Relaxed structures from a DFT study of AlEt3 adsorbed on a free monolayer of MoS2, with one top S in 16 missing

They can include metastable forms and reference structures, such as a clean host or a free molecule. Learned potentials proposed many of the starting structures, and made any amorphous part.

A slab (AlC6H15Mo16S31), relaxed in r2SCAN+rVV10 with the first atom held:
69
Lattice="12.6927 0 0 -6.3464 10.9922 0 0 0 24" pbc="T T F"
S 1.587 0.916 5.052
S 11.075 0.912 5.039
S 4.765 6.418 5.04
S 7.892 6.417 5.035
S -3.198 9.196 5.035
S 3.162 9.194 5.037
S 6.329 9.17 4.981
S 4.746 0.932 5.09
S 7.913 0.93 5.087
S -0.016 3.673 5.064
S 3.168 3.671 5.083
S 6.328 3.673 5.089
S 9.492 3.67 5.076
S -1.605 6.427 5.06
S 1.572 6.425 5.065
S -0.018 9.184 5.078
Mo -0.022 1.817 6.602
Mo 3.158 1.838 6.641
Mo 6.332 1.845 6.647
Mo 9.508 1.833 6.63
Mo -1.61 4.592 6.616
Mo 1.575 4.59 6.622
Mo 4.751 4.604 6.635
Mo 7.91 4.602 6.631
Mo -0.018 7.346 6.62
Mo -3.219 7.356 6.59
Mo 3.184 7.356 6.595
Mo 6.331 7.396 6.554
Mo -4.827 10.053 6.551
Mo -1.617 10.089 6.632
Mo 1.582 10.089 6.63
Mo 4.792 10.059 6.551
S 11.13 0.85 8.148
S 7.877 6.501 8.149
S -3.282 9.165 8.144
S 3.243 9.169 8.148
S 1.526 0.855 8.155
S 4.741 0.922 8.196
S 7.928 0.921 8.196
S -0.023 3.663 8.156
S 3.156 3.684 8.191
S 6.332 3.689 8.198
S 9.508 3.679 8.184
S -1.626 6.437 8.158
S 1.589 6.437 8.162
S 4.785 6.505 8.151
S -0.018 9.168 8.185
H 6.598 9.372 9.578
H -1.987 10.082 10.427
H -0.656 2.186 10.541
C 6.691 9.666 10.631
H 1.483 3.634 10.689
Al 1.252 0.434 10.804
H 3.611 1.457 10.939
H 4.635 10.382 10.858
H 7.336 8.897 11.078
H 4.812 8.658 11.174
C 0.14 2.002 11.27
C 5.304 9.63 11.288
C 3.125 0.597 11.417
C -2.28 10.384 11.435
C 0.909 3.297 11.557
H 0.249 4.124 11.842
H -2.75 9.51 11.894
H -1.356 10.583 11.987
H -0.402 1.694 12.178
H 1.629 3.163 12.368
H 5.359 9.837 12.36
H 2.967 0.936 12.455

A slab (AlC6H15Mo16S31), relaxed in r2SCAN+rVV10 with the first atom held:
69
Lattice="12.6927 0 0 -6.3464 10.9922 0 0 0 24" pbc="T T F"
S 1.587 0.916 5.052
S 11.071 0.916 5.05
S 6.326 9.178 4.995
S 4.747 0.934 5.106
S 7.912 0.935 5.103
S -0.016 3.679 5.075
S 3.165 3.674 5.094
S 6.329 3.677 5.102
S 9.491 3.675 5.09
S -1.607 6.432 5.078
S 1.57 6.431 5.079
S 4.764 6.424 5.051
S 7.895 6.425 5.053
S -3.192 9.199 5.067
S -0.017 9.191 5.097
S 3.161 9.2 5.053
Mo -0.019 1.817 6.605
Mo 3.15 1.837 6.649
Mo 9.508 1.839 6.646
Mo -1.608 4.593 6.631
Mo 1.573 4.594 6.635
Mo 4.749 4.607 6.646
Mo 7.909 4.608 6.645
Mo -3.217 7.355 6.617
Mo -0.018 7.351 6.636
Mo 3.183 7.362 6.609
Mo 6.328 7.403 6.566
Mo -4.834 10.067 6.565
Mo 1.584 10.095 6.649
Mo 4.791 10.067 6.567
Mo 6.33 1.851 6.663
Mo -1.608 10.099 6.655
S 1.515 0.856 8.159
S 4.736 0.934 8.213
S 7.928 0.929 8.213
S 11.135 0.861 8.163
S -0.018 3.656 8.173
S 3.151 3.684 8.2
S 6.329 3.696 8.211
S 9.507 3.684 8.199
S -1.619 6.431 8.171
S 1.589 6.44 8.177
S 4.782 6.506 8.162
S 7.868 6.504 8.162
S -3.277 9.177 8.169
S -0.011 9.174 8.205
S 3.247 9.174 8.165
H 6.592 9.236 9.545
H 2.934 1.571 10.427
H -3.205 6.64 10.559
C 6.892 9.207 10.6
H -0.908 7.814 10.675
Al -3.822 9.162 10.79
H 6.534 7.066 10.884
H 6.525 10.153 11.018
H -1.792 10.736 11.018
H 5.107 8.056 11.174
C -2.981 7.438 11.276
C 6.195 8.025 11.289
C 2.946 1.143 11.433
C -2.805 10.727 11.44
C -1.475 7.493 11.554
H 1.911 1.152 11.786
H -1.067 6.523 11.858
H 3.51 1.839 12.062
H -3.507 7.124 12.191
H -1.24 8.206 12.348
H 6.403 8.001 12.362
H -2.643 10.418 12.488

A slab (AlC6H15Mo16S31), relaxed in r2SCAN+rVV10 with the first atom held:
69
Lattice="12.6927 0 0 -6.3464 10.9922 0 0 0 24" pbc="T T F"
S 1.587 0.916 5.052
S 11.076 0.913 5.036
S 4.765 6.42 5.037
S 7.891 6.419 5.031
S -3.2 9.198 5.033
S 3.163 9.195 5.035
S 6.331 9.172 4.982
S 4.744 0.934 5.086
S 7.913 0.931 5.082
S -0.017 3.672 5.061
S 3.168 3.671 5.08
S 6.327 3.674 5.084
S 9.492 3.671 5.071
S -1.605 6.427 5.056
S 1.572 6.426 5.062
S -0.018 9.185 5.074
Mo 4.791 10.06 6.55
Mo -0.023 1.817 6.601
Mo 3.158 1.84 6.64
Mo 6.331 1.846 6.642
Mo 9.508 1.834 6.626
Mo -1.61 4.592 6.612
Mo 1.574 4.591 6.619
Mo 4.751 4.606 6.632
Mo 7.909 4.603 6.626
Mo -0.018 7.347 6.617
Mo -3.219 7.356 6.585
Mo 3.184 7.357 6.593
Mo 6.331 7.397 6.552
Mo -4.826 10.055 6.554
Mo -1.617 10.09 6.627
Mo 1.581 10.09 6.628
S 11.126 0.853 8.144
S 4.785 6.506 8.149
S 7.878 6.5 8.144
S -3.277 9.162 8.142
S 3.242 9.171 8.146
S 1.525 0.859 8.158
S 4.744 0.92 8.191
S 7.928 0.923 8.191
S -0.024 3.664 8.154
S 3.155 3.687 8.187
S 6.332 3.69 8.194
S 9.506 3.68 8.179
S -1.626 6.437 8.154
S 1.588 6.437 8.159
S -0.018 9.169 8.181
H 6.387 9.452 9.524
H -0.634 2.144 10.536
C 6.533 9.682 10.587
H -2.727 10.592 10.551
H 1.512 3.619 10.716
Al 1.196 0.386 10.824
H 3.866 2.194 10.752
H -4.498 8.293 10.899
H 5.518 9.835 10.978
H 6.614 7.55 11.125
C 3.107 0.211 11.306
C 0.151 1.998 11.289
C 7.184 8.474 11.275
C 3.914 1.484 11.583
C 0.874 3.322 11.554
H 0.178 4.148 11.735
H 4.973 1.275 11.765
H -0.411 1.706 12.19
H -3.23 10.564 12.201
H 1.526 3.253 12.427
H 7.273 8.621 12.355
H 3.534 2.012 12.46

A slab (AlC6H15Mo16S31), relaxed in r2SCAN+rVV10 with the first atom held:
69
Lattice="12.6927 0 0 -6.3464 10.9922 0 0 0 24" pbc="T T F"
S 1.587 0.916 5.052
S 11.073 0.913 5.034
S 4.763 6.418 5.037
S 7.889 6.418 5.031
S -3.2 9.196 5.033
S 3.159 9.193 5.032
S 6.33 9.17 4.979
S 4.742 0.933 5.089
S 7.911 0.93 5.084
S -0.019 3.672 5.062
S 3.165 3.669 5.081
S 6.324 3.673 5.085
S 9.491 3.67 5.073
S -1.607 6.425 5.058
S 1.569 6.425 5.061
S -0.021 9.184 5.074
Mo 6.329 7.396 6.55
Mo 4.789 10.058 6.545
Mo -0.025 1.815 6.598
Mo 3.156 1.839 6.643
Mo 6.33 1.845 6.644
Mo 9.506 1.833 6.628
Mo -1.611 4.59 6.616
Mo 1.571 4.59 6.619
Mo 4.748 4.604 6.633
Mo 7.906 4.602 6.626
Mo -0.02 7.346 6.617
Mo -3.221 7.354 6.585
Mo 3.181 7.357 6.591
Mo -4.828 10.052 6.552
Mo -1.619 10.089 6.628
Mo 1.579 10.089 6.627
S 11.128 0.846 8.141
S 4.783 6.506 8.148
S 7.875 6.499 8.143
S -3.28 9.161 8.142
S 3.24 9.169 8.144
S 1.519 0.855 8.155
S 4.742 0.919 8.193
S 7.927 0.922 8.193
S -0.023 3.66 8.158
S 3.151 3.688 8.189
S 6.33 3.689 8.195
S 9.502 3.68 8.18
S -1.628 6.436 8.155
S 1.586 6.438 8.158
S -0.02 9.168 8.182
H 6.297 9.476 9.494
H 11.159 2.478 10.406
C 6.445 9.71 10.555
H -2.699 10.611 10.555
H 3.789 2.196 10.687
Al 1.161 0.384 10.778
H -4.607 8.298 10.88
H 5.434 9.885 10.945
H 0.857 2.933 11.028
H 6.492 7.58 11.101
C 3.069 0.212 11.272
C 7.076 8.495 11.251
C 0.341 2.056 11.439
C -1.173 2.268 11.416
C 3.782 1.539 11.561
H 10.977 1.384 11.761
H 4.825 1.4 11.865
H -1.488 3.108 12.042
H -3.279 10.587 12.184
H 7.163 8.646 12.33
H 3.283 2.095 12.359
H 0.677 2.029 12.49
